Relaxed structures: Fm-3m Cu(111) on P63mc CdSe(0001)A

12 cells of Cu(111) on 4 of CdSe(0001)A, with [11-2] along [11-20]; the film is strained by −1.0% and −1.0% in the plane and +0.6% along its normal. The learned potential PET-MAD placed the film on the substrate, for up to three pairs of terminations. DFT then relaxed up to 6 Å on each side of the interface, with the rest of the substrate held and the rest of the film rigid, and the same atoms of each slab alone.

The interface (Cd28Cu72Se28), relaxed in r2SCAN+rVV10:
128
Lattice="8.6569 0 0 -4.3285 7.4971 0 0 0 48" pbc="T T F"
Cd 6.493 3.735 6.509
Se 2.168 1.248 7.304
Se 6.497 1.343 7.539
Se -0.092 4.949 7.525
Se 4.42 4.94 7.544
Cd 2.167 6.235 8.204
Cd 0.19 2.4 8.506
Cd 4.155 2.378 8.509
Cd -2.165 6.456 8.508
Se 2.164 6.247 10.923
Se 0.008 2.495 11.127
Se 4.32 2.494 11.128
Se -2.165 6.257 11.129
Cd 2.164 1.25 11.933
Cd 6.493 1.25 11.933
Cd 0 4.998 11.933
Cd 4.329 4.998 11.933
Se 2.164 1.25 14.586
Se 6.493 1.25 14.586
Se 0 4.998 14.586
Se 4.329 4.998 14.586
Cd 0 2.499 15.457
Cd 4.329 2.499 15.457
Cd -2.164 6.248 15.457
Cd 2.164 6.248 15.457
Se 0 2.499 18.11
Se 4.329 2.499 18.11
Se -2.164 6.248 18.11
Se 2.164 6.248 18.11
Cd 2.164 1.25 18.982
Cd 6.493 1.25 18.982
Cd 0 4.998 18.982
Cd 4.329 4.998 18.982
Se 2.164 1.25 21.634
Se 6.493 1.25 21.634
Se 0 4.998 21.634
Se 4.329 4.998 21.634
Cd 0 2.499 22.506
Cd 4.329 2.499 22.506
Cd -2.164 6.248 22.506
Cd 2.164 6.248 22.506
Se -0.059 2.502 25.149
Se -2.182 6.155 25.146
Se 2.158 6.227 25.119
Se 4.364 2.498 25.152
Cd 2.15 1.217 25.775
Cd 6.481 1.184 26.068
Cd 0.028 5.001 26.051
Cd 4.27 4.99 26.072
Se 2.144 1.126 28.406
Se 6.473 0.844 28.719
Se 0.271 5.028 28.705
Se 4.071 5.042 28.735
Cd -0.096 2.43 29.063
Cd 4.378 2.434 29.066
Cd -2.141 6.027 29.065
Cu 2.899 4.804 31.224
Cu 0.701 6.051 31.211
Cu 2.878 7.324 31.222
Cu 0.723 1.07 31.346
Cu 5.043 1.052 31.332
Cu 5.035 6.068 31.333
Cu 2.884 2.305 31.362
Cu 7.211 2.324 31.378
Cu 0.733 3.566 31.36
Cu 5.056 3.555 31.399
Cu -1.457 4.804 31.384
Cu -1.455 7.31 31.37
Cu 2.162 6.064 33.262
Cu 0.01 7.294 33.349
Cu 4.307 7.317 33.347
Cu 2.163 1.069 33.407
Cu 6.499 1.054 33.376
Cu 0.009 2.323 33.389
Cu 4.335 2.296 33.391
Cu 2.179 3.583 33.357
Cu 6.494 3.563 33.408
Cu 0.011 4.829 33.383
Cu 4.316 4.822 33.384
Cu -2.182 6.063 33.389
Cu 3.617 1.058 35.43
Cu 7.942 1.07 35.426
Cu 1.45 2.33 35.43
Cu 5.778 2.311 35.438
Cu -0.713 3.573 35.438
Cu 3.611 3.563 35.431
Cu 1.455 4.827 35.413
Cu 5.767 4.819 35.438
Cu -0.724 6.07 35.427
Cu 3.595 6.071 35.412
Cu -2.896 7.317 35.431
Cu 1.449 7.303 35.413
Cu 0.733 1.084 37.49
Cu 5.061 1.084 37.49
Cu 2.897 2.334 37.49
Cu 7.225 2.334 37.49
Cu 0.733 3.583 37.49
Cu 5.061 3.583 37.49
Cu -1.432 4.833 37.49
Cu 2.897 4.833 37.49
Cu 0.733 6.082 37.49
Cu 5.061 6.082 37.49
Cu -1.432 7.332 37.49
Cu 2.897 7.332 37.49
Cu 2.172 1.077 39.535
Cu 6.5 1.077 39.535
Cu 0.008 2.327 39.535
Cu 4.336 2.327 39.535
Cu 2.172 3.577 39.535
Cu 6.5 3.577 39.535
Cu 0.008 4.826 39.535
Cu 4.336 4.826 39.535
Cu -2.157 6.076 39.535
Cu 2.172 6.076 39.535
Cu 0.008 7.325 39.535
Cu 4.336 7.325 39.535
Cu 3.615 1.078 41.578
Cu 7.944 1.078 41.578
Cu 1.451 2.327 41.578
Cu 5.779 2.327 41.578
Cu -0.713 3.577 41.578
Cu 3.615 3.577 41.578
Cu 1.451 4.826 41.578
Cu 5.779 4.826 41.578
Cu -0.713 6.076 41.578
Cu 3.615 6.076 41.578
Cu -2.877 7.325 41.578
Cu 1.451 7.325 41.578

The strained slab of Fm-3m Cu(111) alone (Cu72), relaxed in r2SCAN+rVV10:
72
Lattice="8.6569 0 0 -4.3285 7.4971 0 0 0 24" pbc="T T F"
Cu -0.558 1.218 6.861
Cu 3.771 1.218 6.861
Cu 1.607 2.468 6.861
Cu 5.935 2.468 6.861
Cu -0.558 3.717 6.861
Cu 3.771 3.717 6.861
Cu -2.722 4.967 6.861
Cu 1.607 4.967 6.861
Cu -0.558 6.216 6.861
Cu 3.771 6.216 6.861
Cu -2.722 7.466 6.861
Cu 1.607 7.466 6.861
Cu 0.891 1.229 8.907
Cu 5.22 1.229 8.907
Cu -1.273 2.478 8.907
Cu 3.056 2.478 8.907
Cu 0.891 3.728 8.907
Cu 5.22 3.728 8.907
Cu -1.273 4.978 8.907
Cu 3.055 4.978 8.907
Cu -3.437 6.227 8.907
Cu 0.891 6.227 8.907
Cu -1.273 7.476 8.907
Cu 3.055 7.476 8.907
Cu 2.336 1.232 10.962
Cu 6.665 1.232 10.962
Cu 0.172 2.481 10.962
Cu 4.5 2.481 10.962
Cu -1.992 3.731 10.962
Cu 2.336 3.731 10.962
Cu 0.172 4.98 10.962
Cu 4.5 4.98 10.962
Cu -1.992 6.229 10.962
Cu 2.336 6.229 10.962
Cu -4.157 7.479 10.962
Cu 0.172 7.479 10.962
Cu -0.543 1.24 13.021
Cu 3.785 1.24 13.021
Cu 1.621 2.489 13.021
Cu 5.949 2.489 13.021
Cu -0.543 3.739 13.021
Cu 3.785 3.739 13.021
Cu -2.708 4.988 13.021
Cu 1.621 4.988 13.021
Cu -0.543 6.238 13.021
Cu 3.785 6.238 13.021
Cu -2.708 7.487 13.021
Cu 1.621 7.487 13.021
Cu 0.896 1.233 15.066
Cu 5.224 1.233 15.066
Cu -1.268 2.482 15.066
Cu 3.06 2.482 15.066
Cu 0.896 3.732 15.066
Cu 5.224 3.732 15.066
Cu -1.268 4.981 15.066
Cu 3.06 4.981 15.066
Cu -3.433 6.231 15.066
Cu 0.896 6.231 15.066
Cu -1.268 7.48 15.066
Cu 3.06 7.48 15.066
Cu 2.339 1.233 17.109
Cu 6.668 1.233 17.109
Cu 0.175 2.483 17.109
Cu 4.504 2.483 17.109
Cu -1.989 3.732 17.109
Cu 2.339 3.732 17.109
Cu 0.175 4.982 17.109
Cu 4.503 4.982 17.109
Cu -1.989 6.231 17.109
Cu 2.339 6.231 17.109
Cu -4.153 7.481 17.109
Cu 0.175 7.481 17.109

The interface (Cd28Cu72Se28), relaxed in r2SCAN+rVV10:
128
Lattice="8.6569 0 0 -4.3285 7.4971 0 0 0 50.4" pbc="T T F"
Se 2.164 1.189 7.597
Se -0.056 5.033 7.6
Se 4.388 5.036 7.602
Cd 0.44 2.755 8.681
Cd 3.894 2.754 8.676
Cd 2.164 5.75 8.674
Cd -2.161 6.254 8.686
Se -0.002 2.505 11.274
Se 4.327 2.504 11.272
Se -2.165 6.254 11.344
Se 2.164 6.253 11.27
Cd 2.163 1.253 12.164
Cd 6.491 1.254 12.158
Cd -0.002 5.006 12.163
Cd 4.331 5.004 12.163
Se 2.164 1.25 14.813
Se 6.493 1.25 14.813
Se 0 4.998 14.813
Se 4.329 4.998 14.813
Cd 0 2.499 15.685
Cd 4.329 2.499 15.685
Cd -2.164 6.248 15.685
Cd 2.164 6.248 15.685
Se 0 2.499 18.337
Se 4.329 2.499 18.337
Se -2.164 6.248 18.337
Se 2.164 6.248 18.337
Cd 2.164 1.25 19.209
Cd 6.493 1.25 19.209
Cd 0 4.998 19.209
Cd 4.329 4.998 19.209
Se 2.164 1.25 21.862
Se 6.493 1.25 21.862
Se 0 4.998 21.862
Se 4.329 4.998 21.862
Cd 0 2.499 22.733
Cd 4.329 2.499 22.733
Cd -2.164 6.248 22.733
Cd 2.164 6.248 22.733
Se 0 2.499 25.386
Se 4.329 2.499 25.386
Se -2.164 6.248 25.386
Se 2.164 6.248 25.386
Cd 2.189 1.235 26.247
Cd 6.464 1.227 26.221
Cd 0.005 5.034 26.21
Cd 4.318 5.002 26.321
Se 6.397 1.119 28.84
Se 0.027 5.253 28.824
Se 2.155 1.242 28.913
Cd -0.044 2.606 29.049
Se 4.268 4.955 28.966
Cd 4.272 2.443 30.065
Cd 2.213 6.218 30.148
Cd -2.295 6.313 30.051
Se -1.785 3.585 31.007
Cu 1.592 0.018 32.517
Cu 3.746 1.205 32.515
Cu -0.558 1.264 32.547
Cu 1.676 2.485 32.537
Cu 3.771 3.748 32.538
Cu 1.667 5.008 32.544
Cu -0.547 6.247 32.514
Cu 3.775 6.271 32.499
Cu 1.605 7.456 32.529
Cu -2.727 5.069 32.609
Cu 5.839 2.401 32.673
Cu -0.38 3.741 32.762
Cu 7.378 0.01 34.605
Cu 0.894 1.264 34.587
Cu 3.094 2.483 34.606
Cu 3.096 4.995 34.61
Cu 0.882 6.213 34.617
Cu -3.45 6.256 34.616
Cu -1.277 7.47 34.608
Cu 5.21 1.202 34.65
Cu -1.28 2.485 34.684
Cu 0.96 3.742 34.686
Cu 5.234 3.757 34.657
Cu -1.261 4.995 34.688
Cu 0.179 0.002 36.678
Cu 2.345 1.246 36.658
Cu 6.666 1.233 36.714
Cu 0.185 2.487 36.706
Cu 4.509 2.486 36.695
Cu -1.987 3.739 36.721
Cu 2.365 3.743 36.705
Cu 0.184 4.988 36.717
Cu 4.506 5 36.708
Cu -1.997 6.247 36.696
Cu 2.345 6.24 36.661
Cu 0.172 7.476 36.694
Cu -0.54 1.244 38.762
Cu 3.789 1.244 38.762
Cu 1.624 2.494 38.762
Cu 5.953 2.494 38.762
Cu -0.54 3.743 38.762
Cu 3.789 3.743 38.762
Cu -2.704 4.993 38.762
Cu 1.624 4.993 38.762
Cu -0.54 6.242 38.762
Cu 3.789 6.242 38.762
Cu -2.704 7.492 38.762
Cu 1.624 7.492 38.762
Cu 0.9 1.238 40.807
Cu 5.228 1.238 40.807
Cu -1.265 2.487 40.807
Cu 3.064 2.487 40.807
Cu 0.9 3.737 40.807
Cu 5.228 3.737 40.807
Cu -1.265 4.986 40.807
Cu 3.064 4.986 40.807
Cu -3.429 6.236 40.807
Cu 0.9 6.236 40.807
Cu -1.265 7.485 40.807
Cu 3.064 7.485 40.807
Cu 2.343 1.238 42.85
Cu 6.671 1.238 42.85
Cu 0.179 2.487 42.85
Cu 4.507 2.487 42.85
Cu -1.986 3.737 42.85
Cu 2.343 3.737 42.85
Cu 0.179 4.986 42.85
Cu 4.507 4.986 42.85
Cu -1.986 6.236 42.85
Cu 2.343 6.236 42.85
Cu -4.15 7.486 42.85
Cu 0.179 7.486 42.85
